Relaxed surfaces of Ti10Li4NaB24 (P6/mmm)

Miller indices refer to the conventional cell with roughly a = 6.1 Å, c = 24.7 Å. A slab's termination, or an adsorbate's site, needn't be the most stable one. Unless it was free, the lattice is the bulk crystal's, which may come from another functional.

A (0001) slab (48 B, 8 Li, 2 Na and 20 Ti atoms), relaxed in r2SCAN:
78
Lattice="6.0526 0 0 -3.0263 5.2417 0 0 0 40.0187" pbc="T T F"
Na 3.026 1.747 7.608
Li 0 0 10.505
Li 3.026 0.009 10.531
Li 1.521 2.616 10.531
Li 4.532 2.616 10.531
B 1.512 0.873 11.989
B 4.541 0.873 11.989
B 0 1.747 11.985
B 3.026 1.747 11.996
B 0 3.494 11.982
B 3.026 3.496 11.989
B -1.514 4.368 11.985
B 1.514 4.368 11.985
Ti 0 0 13.574
Ti 3.026 0 13.572
Ti -1.513 2.621 13.572
Ti 1.513 2.621 13.572
B 1.513 0.874 15.18
B 4.539 0.874 15.18
B 0 1.747 15.179
B 3.026 1.747 15.18
B 0 3.494 15.179
B 3.026 3.494 15.18
B -1.513 4.368 15.179
B 1.513 4.368 15.179
Ti 0 0 16.787
Ti 3.026 0 16.787
Ti -1.513 2.621 16.787
Ti 1.513 2.621 16.787
B 1.513 0.874 18.4
B 4.539 0.874 18.4
B 0 1.747 18.4
B 3.026 1.747 18.399
B 0 3.494 18.4
B 3.026 3.494 18.4
B -1.513 4.368 18.4
B 1.513 4.368 18.4
Ti 0 0 20.009
Ti 3.026 0 20.009
Ti -1.513 2.621 20.009
Ti 1.513 2.621 20.009
B 1.513 0.874 21.619
B 4.539 0.874 21.619
B 0 1.747 21.619
B 3.026 1.747 21.619
B 0 3.494 21.619
B 3.026 3.494 21.619
B -1.513 4.368 21.619
B 1.513 4.368 21.619
Ti 0 0 23.232
Ti 3.026 0 23.232
Ti -1.513 2.621 23.232
Ti 1.513 2.621 23.232
B 1.513 0.874 24.84
B 4.539 0.874 24.84
B 0 1.747 24.839
B 3.026 1.747 24.84
B 0 3.494 24.838
B 3.026 3.494 24.84
B -1.513 4.368 24.839
B 1.513 4.368 24.839
Ti 0 0 26.444
Ti 3.026 0 26.446
Ti -1.513 2.621 26.446
Ti 1.513 2.621 26.446
B 1.513 0.873 28.034
B 4.54 0.873 28.034
B 0 1.746 28.029
B 3.026 1.747 28.036
B 0 3.494 28.023
B 3.026 3.495 28.034
B -1.514 4.369 28.029
B 1.514 4.369 28.029
Li 0 0 29.514
Li -1.505 2.625 29.488
Li 1.505 2.625 29.488
Li 0 5.233 29.488
Na 0 3.494 32.411

A (0001) slab (48 B, 8 Li, 2 Na and 20 Ti atoms), relaxed in r2SCAN with the first 56 atoms held:
78
Lattice="6.0526 0 0 -3.0263 5.2417 0 0 0 36.9345" pbc="T T F"
B 1.513 0.874 12.095
B 4.539 0.874 12.095
B 0 1.747 12.095
B 3.026 1.747 12.094
B 0 3.494 12.094
B 3.026 3.494 12.095
B -1.513 4.368 12.095
B 1.513 4.368 12.095
Ti 0 0 13.704
Ti 3.026 0 13.704
Ti -1.513 2.621 13.704
Ti 1.513 2.621 13.704
B 1.513 0.874 15.316
B 4.539 0.874 15.316
B 0 1.747 15.316
B 3.026 1.747 15.315
B 0 3.494 15.315
B 3.026 3.494 15.316
B -1.513 4.368 15.316
B 1.513 4.368 15.316
Ti 0 0 16.925
Ti 3.026 0 16.925
Ti -1.513 2.621 16.925
Ti 1.513 2.621 16.925
B 1.513 0.874 18.535
B 4.539 0.874 18.535
B 0 1.747 18.535
B 3.026 1.747 18.535
B 0 3.494 18.535
B 3.026 3.494 18.535
B -1.513 4.368 18.535
B 1.513 4.368 18.535
Ti 0 0 20.147
Ti 3.026 0 20.146
Ti -1.513 2.621 20.146
Ti 1.513 2.621 20.146
B 1.513 0.874 21.756
B 4.539 0.874 21.756
B 0 1.747 21.756
B 3.026 1.747 21.756
B 0 3.494 21.756
B 3.026 3.494 21.756
B -1.513 4.368 21.756
B 1.513 4.368 21.756
Ti 0 0 23.362
Ti 3.026 0 23.365
Ti -1.513 2.621 23.365
Ti 1.513 2.621 23.365
B 1.512 0.873 24.947
B 4.541 0.873 24.947
B 0 1.746 24.947
B 3.026 1.747 24.946
B 0 3.494 24.946
B 3.026 3.496 24.947
B -1.514 4.369 24.947
B 1.514 4.369 24.947
Li 0 0 7.484
Li 3.026 0 7.484
Li -1.513 2.621 7.484
Li 1.513 2.621 7.484
B 1.513 0.874 8.9
B 4.539 0.874 8.9
B 0 1.747 8.9
B 3.026 1.747 8.9
B 0 3.494 8.9
B 3.026 3.494 8.9
B -1.513 4.368 8.9
B 1.513 4.368 8.9
Ti 0 0 10.48
Ti 3.026 0 10.48
Ti -1.513 2.621 10.48
Ti 1.513 2.621 10.48
Li 0 0 26.442
Li 3.026 0 26.396
Li -1.513 2.621 26.396
Li 1.513 2.621 26.396
Na 3.026 1.747 29.389
Na 0 3.494 29.389

A (10-13) slab (144 B, 24 Li, 6 Na and 60 Ti atoms), relaxed in r2SCAN with the first 110 atoms held:
234
Lattice="6.0526 0 0 3.0263 29.7027 0 0 0 29.5319" pbc="T T F"
B 1.512 1.718 11.547
B 4.541 1.718 11.547
Na 6.053 6.989 11.746
Li 3.026 10.53 11.896
Li 6.053 10.566 11.919
B 1.514 12.259 11.946
B 4.538 12.259 11.946
B 3.026 23.668 11.857
B 6.053 23.668 11.857
Ti 4.539 25.498 11.969
Ti 7.566 25.498 11.969
B 3.026 27.326 12.08
B 6.053 27.326 12.08
B 4.539 19.55 12.376
B 7.566 19.55 12.376
Ti 3.026 21.378 12.487
Ti 6.053 21.378 12.487
B 4.539 23.206 12.598
B 7.566 23.206 12.598
B 3.026 15.43 12.894
B 6.053 15.43 12.894
B 1.512 0.794 13.028
B 4.541 0.794 13.028
Ti 4.539 17.257 13.005
Ti 7.566 17.257 13.005
Li 3.026 2.486 13.055
Li 6.053 2.522 13.078
B 3.026 19.087 13.117
B 6.053 19.087 13.117
Na 3.026 6.064 13.228
B 1.514 11.335 13.427
B 4.538 11.335 13.427
Ti 3.026 13.142 13.526
Ti 6.053 13.139 13.524
B 4.539 14.967 13.635
B 7.566 14.967 13.635
B 3.026 26.401 13.562
B 6.053 26.401 13.562
Ti 4.539 28.229 13.673
Ti 7.566 28.229 13.673
B 3.026 0.329 13.769
B 6.053 0.332 13.768
Li 1.513 9.179 14.142
Li 4.539 9.179 14.142
B 4.539 22.281 14.08
B 7.566 22.281 14.08
B 3.026 10.873 14.168
B 6.053 10.873 14.17
Ti 3.026 24.111 14.192
Ti 6.053 24.111 14.193
B 4.539 25.938 14.303
B 7.566 25.938 14.303
B 3.026 18.162 14.6
B 6.053 18.162 14.599
Ti 4.539 19.99 14.71
Ti 7.566 19.99 14.71
B 3.026 21.818 14.821
B 6.053 21.818 14.821
B 1.513 14.042 15.118
B 4.539 14.042 15.118
Ti 3.026 15.87 15.228
Ti 6.053 15.87 15.228
Li 1.513 1.099 15.279
Li 4.539 1.099 15.279
B 4.539 17.7 15.341
B 7.566 17.7 15.341
B 3.026 29.107 15.251
B 6.053 29.108 15.253
B 3.026 9.948 15.652
B 6.053 9.946 15.653
Ti 1.513 11.751 15.748
Ti 4.539 11.751 15.748
B 4.539 25.013 15.786
B 7.566 25.013 15.786
B 3.026 13.58 15.859
B 6.053 13.58 15.859
Ti 3.026 26.841 15.897
Ti 6.053 26.839 15.895
B 4.541 28.646 15.994
B 7.564 28.646 15.994
Na 3.026 4.214 16.193
Li 6.053 7.755 16.343
B 3.026 20.893 16.304
B 6.053 20.893 16.304
Li 3.026 7.791 16.366
B 1.512 9.484 16.393
B 4.541 9.484 16.393
Ti 4.539 22.723 16.416
Ti 7.566 22.723 16.416
B 3.026 24.551 16.527
B 6.053 24.551 16.527
B 4.539 16.775 16.823
B 7.566 16.775 16.823
Ti 3.026 18.603 16.934
Ti 6.053 18.603 16.934
B 4.539 20.431 17.045
B 7.566 20.431 17.045
B 3.026 12.655 17.341
B 6.053 12.655 17.341
Ti 1.513 14.482 17.452
Ti 4.539 14.482 17.452
B 4.541 27.722 17.475
B 7.564 27.722 17.475
Li 3.026 29.414 17.502
Li 6.053 29.45 17.524
B 3.026 16.312 17.564
B 6.053 16.312 17.564
Na 6.053 3.289 17.675
B 1.512 8.56 17.874
B 4.541 8.56 17.874
Li 3.026 13.654 7.472
Li 6.053 13.654 7.473
B 3.026 26.256 7.623
B 6.053 26.255 7.622
B 4.539 22.344 8.009
B 7.566 22.344 8.009
B 4.54 25.945 8.031
B 7.566 25.945 8.031
Ti 3.026 24.005 8.071
Ti 6.053 24.004 8.071
B 3.026 18.292 8.528
B 6.053 18.292 8.528
Ti 4.539 19.981 8.6
Ti 7.566 19.981 8.6
B 3.026 21.805 8.57
B 6.053 21.805 8.571
B 1.514 3.427 8.846
B 4.538 3.427 8.846
B 1.513 14.192 9.005
B 4.539 14.192 9.005
Ti 3.026 15.943 9.145
Ti 6.053 15.942 9.145
B 4.539 17.751 9.103
B 7.566 17.751 9.103
B 3.026 3.132 9.204
B 6.053 3.145 9.208
B 3.026 29.205 9.195
B 6.053 29.205 9.196
Ti 1.513 1.16 9.279
Ti 4.54 1.16 9.279
B 4.539 25.023 9.59
B 7.566 25.023 9.59
Li 1.511 12.019 9.69
Li 4.542 12.019 9.69
B 3.026 13.673 9.689
B 6.053 13.676 9.691
Ti 3.026 26.882 9.76
Ti 6.053 26.882 9.76
B 4.539 28.707 9.807
B 7.566 28.707 9.807
B 3.026 20.909 10.132
B 6.053 20.909 10.132
Ti 4.539 22.738 10.297
Ti 7.566 22.738 10.297
B 3.026 24.569 10.354
B 6.053 24.57 10.354
B 4.539 16.836 10.665
B 7.566 16.836 10.665
B 3.026 2.153 10.784
B 6.053 2.159 10.787
Ti 3.026 18.637 10.816
Ti 6.053 18.637 10.816
B 4.539 20.458 10.883
B 7.566 20.458 10.883
Li 1.523 3.92 10.978
Li 4.53 3.92 10.978
B 3.026 12.722 11.187
B 6.053 12.725 11.189
Ti 1.513 14.534 11.3
Ti 4.539 14.534 11.3
B 4.54 27.783 11.337
B 7.566 27.783 11.337
B 3.026 16.357 11.402
B 6.053 16.357 11.402
Ti 3.026 29.597 11.488
Ti 6.053 29.601 11.491
Ti 3.026 10.388 17.936
Ti 6.053 10.391 17.939
B 3.026 23.622 18.021
B 6.053 23.62 18.018
B 1.513 12.223 18.105
B 4.539 12.223 18.105
Ti 4.54 25.441 18.11
Ti 7.565 25.441 18.11
B 3.026 27.249 18.225
B 6.053 27.248 18.224
Li 1.524 6.361 18.46
Li 4.529 6.361 18.46
B 4.539 19.497 18.541
B 7.566 19.497 18.541
B 3.026 8.134 18.642
B 6.053 8.127 18.638
Ti 3.026 21.319 18.606
Ti 6.053 21.32 18.605
B 4.539 23.15 18.757
B 7.567 23.15 18.757
Ti 4.539 17.212 19.096
Ti 7.566 17.212 19.096
B 3.026 15.409 19.156
B 6.053 15.409 19.156
B 3.026 19.031 19.293
B 6.053 19.031 19.294
Ti 3.026 13.158 19.629
Ti 6.053 13.158 19.629
B 1.513 11.322 19.669
B 4.539 11.322 19.669
B 4.539 14.866 19.727
B 7.566 14.866 19.727
B 3.026 26.293 19.711
B 6.053 26.289 19.712
Li 4.549 27.985 19.757
Li 7.556 27.985 19.757
Ti 1.513 9.132 20.149
Ti 4.539 9.132 20.149
B 3.026 7.165 20.23
B 6.053 7.153 20.225
B 3.026 10.787 20.228
B 6.053 10.787 20.228
B 4.539 22.231 20.31
B 7.566 22.231 20.31
Ti 3.026 24.05 20.295
Ti 6.053 24.042 20.283
B 4.538 25.78 20.398
B 7.567 25.78 20.398
B 1.514 6.871 20.588
B 4.539 6.871 20.588
Na 6.053 1.165 20.705
Ti 4.539 20.049 20.756
Ti 7.566 20.049 20.756
B 3.026 21.691 20.893
B 6.053 21.691 20.892
Li 6.053 26.388 21.947
Li 3.026 26.644 21.912
Na 6.053 29.567 22.484

A (10-12) slab (144 B, 24 Li, 6 Na and 60 Ti atoms), relaxed in r2SCAN with the first 137 atoms held:
234
Lattice="6.0526 0 0 0 27.2924 0 0 0 31.2858" pbc="T T F"
Na 0 10.291 11.631
B 0 15.188 11.775
B 3.026 15.189 11.777
B 1.513 22.115 11.82
B 4.539 22.115 11.82
B 0 1.776 11.874
B 3.026 1.775 11.874
Li 0 6.733 12.044
Li 1.513 13.513 12.026
Li 4.539 13.513 12.026
Ti 0 20.291 12.007
Ti 3.026 20.291 12.007
Li 3.026 6.772 12.06
Ti 1.513 27.247 12.062
Ti 4.539 27.247 12.062
B 1.513 18.47 12.196
B 4.539 18.47 12.196
B 0 25.423 12.25
B 3.026 25.423 12.25
B 1.514 5.058 12.292
B 4.538 5.058 12.292
B 0 18.135 13.002
B 3.026 18.134 13.002
B 0 4.721 13.099
B 3.026 4.723 13.098
B 1.513 25.087 13.056
B 4.539 25.087 13.056
Ti 1.513 16.313 13.191
Ti 4.539 16.313 13.191
Ti 0 23.266 13.245
Ti 3.026 23.266 13.245
Ti 1.513 2.926 13.299
Ti 4.539 2.926 13.299
B 0 14.518 13.39
B 3.026 14.516 13.391
B 1.513 21.444 13.433
B 4.539 21.444 13.433
B 0 1.104 13.487
B 3.026 1.104 13.487
B 1.514 14.181 14.197
B 4.538 14.181 14.197
B 0 21.109 14.24
B 3.026 21.108 14.239
B 1.513 0.769 14.293
B 4.539 0.769 14.293
Li 0 12.506 14.445
Li 3.026 12.467 14.429
Ti 1.513 19.285 14.427
Ti 4.539 19.285 14.427
Li 1.513 5.726 14.463
Li 4.539 5.726 14.463
Ti 0 26.24 14.482
Ti 3.026 26.24 14.482
B 0 17.463 14.615
B 3.026 17.463 14.615
B 3.026 4.05 14.712
B 0 4.051 14.714
B 1.513 24.416 14.669
B 4.539 24.416 14.669
Na 0 8.948 14.858
B 1.513 17.128 15.422
B 4.539 17.128 15.422
B 1.512 3.715 15.52
B 4.541 3.715 15.52
B 0 24.081 15.476
B 3.026 24.081 15.476
Ti 0 15.306 15.61
Ti 3.026 15.309 15.611
Ti 0 1.917 15.717
Ti 3.026 1.919 15.718
Ti 1.513 22.259 15.664
Ti 4.539 22.259 15.664
B 1.514 13.51 15.809
B 4.538 13.51 15.809
B 1.513 0.098 15.907
B 4.539 0.098 15.907
B 0 20.437 15.853
B 3.026 20.437 15.853
Na 3.026 8.277 16.471
B 0 13.176 16.616
B 3.026 13.175 16.614
B 1.513 20.102 16.659
B 4.539 20.102 16.659
B 0 27.054 16.713
B 3.026 27.055 16.713
Ti 0 18.278 16.847
Ti 3.026 18.278 16.847
Li 3.026 4.719 16.883
Li 0 4.758 16.899
Li 1.513 11.499 16.865
Li 4.539 11.499 16.865
Ti 1.513 25.233 16.902
Ti 4.539 25.233 16.902
B 1.513 16.457 17.035
B 4.539 16.457 17.035
B 1.512 3.045 17.132
B 4.541 3.045 17.132
B 0 23.41 17.089
B 3.026 23.409 17.089
B 0 16.121 17.842
B 3.026 16.121 17.842
B 0 2.71 17.938
B 3.026 2.708 17.939
B 1.513 23.074 17.896
B 4.539 23.074 17.896
Ti 1.513 14.299 18.03
Ti 4.539 14.299 18.03
Ti 1.513 0.913 18.138
Ti 4.539 0.913 18.138
Ti 0 21.252 18.084
Ti 3.026 21.252 18.084
B 0 12.502 18.23
B 3.026 12.505 18.23
B 1.513 19.431 18.272
B 4.539 19.431 18.272
B 0 26.384 18.326
B 3.026 26.383 18.326
B 1.512 12.167 19.036
B 4.541 12.167 19.036
B 0 19.095 19.079
B 3.026 19.095 19.079
B 1.513 26.048 19.133
B 4.539 26.048 19.133
Li 1.513 3.713 19.303
Li 4.539 3.713 19.303
Li 0 10.454 19.269
Li 3.026 10.493 19.285
Ti 1.513 17.271 19.267
Ti 4.539 17.271 19.267
Ti 0 24.227 19.321
Ti 3.026 24.227 19.322
B 3.026 15.45 19.455
B 0 15.45 19.455
B 1.513 22.403 19.509
B 4.539 22.403 19.509
B 0 2.036 19.552
B 3.026 2.037 19.554
B 0 27.287 7.65
B 3.026 27.287 7.65
B 1.512 6.965 7.724
B 4.54 6.965 7.724
B 0 6.735 8.126
B 3.026 6.747 8.129
B 1.513 27.046 8.103
B 4.539 27.046 8.103
Ti 1.513 4.799 8.524
Ti 4.539 4.799 8.524
Ti 0 25.137 8.457
Ti 3.026 25.137 8.457
B 0 3.153 8.72
B 3.026 3.153 8.72
B 1.513 23.489 8.665
B 4.539 23.489 8.665
B 0 23.048 9.307
B 3.026 23.048 9.307
B 1.513 2.765 9.406
B 4.54 2.765 9.406
Li 0 14.575 9.636
Li 3.026 14.687 9.606
Ti 1.513 21.25 9.635
Ti 4.539 21.25 9.635
Ti 0 0.958 9.658
Ti 3.026 0.958 9.657
Li 1.507 7.803 9.745
Li 4.545 7.803 9.745
Na 3.026 11.119 9.663
B 0 6.028 9.845
B 3.026 6.034 9.848
B 0 19.563 9.832
B 3.026 19.564 9.833
B 1.513 26.389 9.792
B 4.539 26.389 9.792
B 1.513 19.118 10.493
B 4.54 19.118 10.493
B 0 26.068 10.62
B 3.026 26.068 10.619
B 1.515 5.717 10.665
B 4.538 5.717 10.665
Ti 0 17.32 10.831
Ti 3.026 17.323 10.835
Ti 0 3.921 10.919
Ti 3.026 3.918 10.917
Ti 1.513 24.254 10.861
Ti 4.539 24.254 10.861
B 1.512 15.591 11.008
B 4.54 15.591 11.008
B 0 22.425 10.995
B 3.026 22.425 10.995
B 1.513 2.105 11.066
B 4.539 2.105 11.066
Na 3.026 6.873 19.701
B 1.514 1.641 20.323
B 4.539 1.641 20.323
B 1.513 15.153 20.281
B 4.539 15.153 20.281
B 0 22.068 20.339
B 3.026 22.068 20.339
Ti 0 13.322 20.418
Ti 3.026 13.319 20.416
Ti 1.513 20.239 20.441
Ti 4.54 20.239 20.441
Ti 0 27.195 20.496
Ti 3.026 27.198 20.5
B 1.512 11.529 20.674
B 4.541 11.529 20.674
B 0 18.469 20.795
B 3.026 18.469 20.795
B 1.513 25.407 20.829
B 4.539 25.407 20.829
B 1.513 18.028 21.447
B 4.539 18.028 21.447
B 0 11.211 21.49
B 3.026 11.217 21.494
B 0 24.969 21.498
B 3.026 24.969 21.499
Li 1.52 9.443 21.602
Li 4.532 9.443 21.602
Ti 0 16.328 21.63
Ti 3.026 16.328 21.63
Ti 1.513 23.32 21.619
Ti 4.539 23.32 21.619
Li 0 2.551 21.717
Li 3.026 2.666 21.685
Na 0 6.107 21.659
B 1.513 14.527 21.972
B 4.539 14.527 21.972
B 0 14.095 22.611
B 3.026 14.094 22.611
Ti 1.513 12.454 22.815
Ti 4.54 12.454 22.815
B 0 10.51 23.21
B 3.026 10.521 23.215
B 1.514 10.294 23.618
B 4.539 10.294 23.618

A (10-13) slab (144 B, 24 Li, 6 Na and 60 Ti atoms), relaxed in r2SCAN with the first 82 atoms held:
234
Lattice="6.0526 0 0 3.0263 29.7027 0 0 0 27.8643" pbc="T T F"
B 3.026 21.818 11.561
B 6.053 21.818 11.561
B 1.513 14.042 11.857
B 4.539 14.042 11.857
Li 1.513 1.099 12.018
Li 4.539 1.099 12.018
Ti 3.026 15.87 11.968
Ti 6.053 15.87 11.968
B 3.026 29.107 11.99
B 6.053 29.108 11.992
B 4.539 17.7 12.08
B 7.566 17.7 12.08
B 3.026 9.948 12.391
B 6.053 9.946 12.392
Ti 1.513 11.751 12.487
Ti 4.539 11.751 12.487
B 4.539 25.013 12.525
B 7.566 25.013 12.525
B 3.026 13.58 12.598
B 6.053 13.58 12.598
Ti 3.026 26.841 12.636
Ti 6.053 26.839 12.634
B 4.541 28.646 12.733
B 7.564 28.646 12.733
Na 3.026 4.214 12.932
B 3.026 20.893 13.043
B 6.053 20.893 13.043
Li 3.026 7.791 13.105
Li 6.053 7.755 13.082
B 1.512 9.484 13.132
B 4.541 9.484 13.132
Ti 4.539 22.723 13.155
Ti 7.566 22.723 13.155
B 3.026 24.551 13.266
B 6.053 24.551 13.266
B 4.539 16.775 13.562
B 7.566 16.775 13.562
Ti 3.026 18.603 13.673
Ti 6.053 18.603 13.673
B 4.539 20.431 13.784
B 7.566 20.431 13.784
B 3.026 12.655 14.08
B 6.053 12.655 14.08
Ti 1.513 14.482 14.191
Ti 4.539 14.482 14.191
B 4.541 27.722 14.214
B 7.564 27.722 14.214
Li 3.026 29.414 14.241
B 3.026 16.312 14.303
B 6.053 16.312 14.303
Li 6.053 29.45 14.264
Na 6.053 3.289 14.414
B 1.512 8.56 14.613
B 4.541 8.56 14.613
Ti 3.026 10.364 14.71
Ti 6.053 10.367 14.712
B 3.026 23.626 14.748
B 6.053 23.626 14.748
B 1.513 12.192 14.821
B 4.539 12.192 14.821
Ti 4.539 25.454 14.859
Ti 7.566 25.454 14.859
B 3.026 27.257 14.955
B 6.053 27.259 14.954
Li 1.513 6.404 15.328
Li 4.539 6.404 15.328
B 4.539 19.506 15.266
B 7.566 19.506 15.266
B 3.026 8.098 15.356
B 6.053 8.098 15.354
Ti 3.026 21.336 15.379
Ti 6.053 21.336 15.378
B 4.539 23.163 15.489
B 7.566 23.163 15.489
B 3.026 15.387 15.785
B 6.053 15.387 15.786
Ti 4.539 17.215 15.896
Ti 7.566 17.215 15.896
B 3.026 19.043 16.007
B 6.053 19.043 16.007
B 1.513 11.267 16.304
B 4.539 11.267 16.304
Li 1.516 3.717 7.401
Li 4.537 3.717 7.401
B 4.539 16.963 7.509
B 7.566 16.963 7.509
Ti 3.026 18.707 7.558
Ti 6.053 18.707 7.558
B 3.026 2.111 7.738
B 4.539 20.367 7.689
B 7.566 20.367 7.689
B 6.053 2.111 7.756
Na 6.053 6.838 8.046
B 1.514 1.638 8.116
B 4.539 1.638 8.116
B 3.026 12.931 8.053
B 6.053 12.932 8.053
Ti 1.513 14.559 8.063
Ti 4.539 14.559 8.063
B 3.026 16.415 8.053
B 6.053 16.415 8.053
B 4.54 27.837 8.164
B 7.565 27.837 8.164
Ti 3.026 29.514 8.227
Ti 6.053 29.521 8.234
Li 3.026 10.671 8.598
Li 6.053 10.689 8.608
B 1.514 12.365 8.654
B 4.539 12.365 8.654
B 3.026 23.794 8.679
B 6.053 23.794 8.679
B 3.026 27.29 8.715
B 6.053 27.289 8.714
Ti 4.54 25.448 8.751
Ti 7.565 25.448 8.751
B 4.539 19.535 9.161
B 7.566 19.535 9.161
Ti 3.026 21.36 9.164
Ti 6.053 21.36 9.164
B 4.539 23.22 9.229
B 7.566 23.22 9.229
B 3.026 15.457 9.612
B 6.053 15.457 9.612
B 1.511 0.715 9.725
B 4.542 0.715 9.725
Na 3.026 5.924 9.821
Ti 4.539 17.27 9.792
Ti 7.566 17.27 9.792
Li 3.026 2.479 9.886
Li 6.053 2.549 9.919
B 3.026 19.083 9.888
B 6.053 19.083 9.888
B 1.514 11.349 10.13
B 4.539 11.349 10.13
Ti 3.026 13.161 10.302
Ti 6.053 13.16 10.302
B 3.026 26.366 10.273
B 6.053 26.366 10.273
B 4.539 14.987 10.363
B 7.566 14.987 10.363
B 3.026 0.295 10.488
B 6.053 0.302 10.489
Ti 4.539 28.184 10.452
Ti 7.566 28.184 10.452
B 4.539 22.268 10.785
B 7.566 22.268 10.785
Li 1.511 9.195 10.858
Li 4.541 9.195 10.858
B 3.026 10.88 10.886
B 6.053 10.88 10.887
Ti 3.026 24.095 10.968
Ti 6.053 24.095 10.968
B 4.539 25.915 11.028
B 7.566 25.915 11.028
B 3.026 18.168 11.363
B 6.053 18.168 11.363
Ti 4.539 19.991 11.459
Ti 7.566 19.991 11.459
Ti 3.026 13.099 16.402
Ti 6.053 13.099 16.402
B 4.539 14.926 16.503
B 7.566 14.926 16.503
B 3.026 26.326 16.461
B 6.053 26.326 16.46
Li 4.541 28.011 16.488
Li 7.564 28.011 16.488
B 3.026 7.19 16.848
B 6.053 7.196 16.848
Ti 1.514 9.018 16.897
Ti 4.539 9.018 16.897
B 4.539 22.22 16.983
B 7.566 22.22 16.983
Ti 3.026 24.044 17.049
Ti 6.053 24.045 17.049
B 3.026 10.834 17.085
B 6.053 10.834 17.085
B 4.539 25.858 17.217
B 7.566 25.858 17.217
Li 3.026 4.94 17.407
Li 6.053 5.01 17.439
Na 6.053 1.573 17.548
B 3.026 18.116 17.505
B 6.053 18.116 17.505
B 1.515 6.767 17.605
B 4.537 6.767 17.605
Ti 4.539 19.933 17.568
Ti 7.566 19.933 17.568
B 3.026 21.75 17.735
B 6.053 21.75 17.735
B 1.513 14.015 17.977
B 4.539 14.015 17.977
Ti 3.026 15.833 18.075
Ti 6.053 15.833 18.075
B 4.539 17.652 18.26
B 7.566 17.652 18.26
B 3.026 9.883 18.636
B 6.053 9.883 18.636
Ti 1.513 11.747 18.705
Ti 4.54 11.747 18.705
B 3.026 13.57 18.707
B 6.053 13.57 18.707
B 4.539 24.845 18.695
B 7.566 24.845 18.695
Li 3.026 26.539 18.747
Li 6.053 26.52 18.737
Ti 3.026 7.66 19.107
Ti 6.053 7.653 19.101
B 1.513 5.83 19.206
B 4.54 5.83 19.206
B 1.513 9.311 19.178
B 4.54 9.311 19.178
Na 3.026 0.628 19.343
B 3.026 20.804 19.291
B 6.053 20.804 19.291
Ti 4.539 22.654 19.288
Ti 7.566 22.654 19.288
B 3.026 24.281 19.296
B 6.053 24.281 19.296
B 3.026 5.359 19.57
B 6.053 5.357 19.589
B 4.539 16.7 19.824
B 7.566 16.7 19.824
Ti 3.026 18.56 19.787
Ti 6.053 18.56 19.787
B 4.539 20.247 19.851
B 7.566 20.247 19.851
Li 1.511 3.767 19.958
Li 4.541 3.767 19.958
B 3.026 12.736 20.177
B 6.053 12.737 20.177
Ti 1.513 14.399 20.307
Ti 4.539 14.399 20.307
B 3.026 16.143 20.361
B 6.053 16.143 20.361
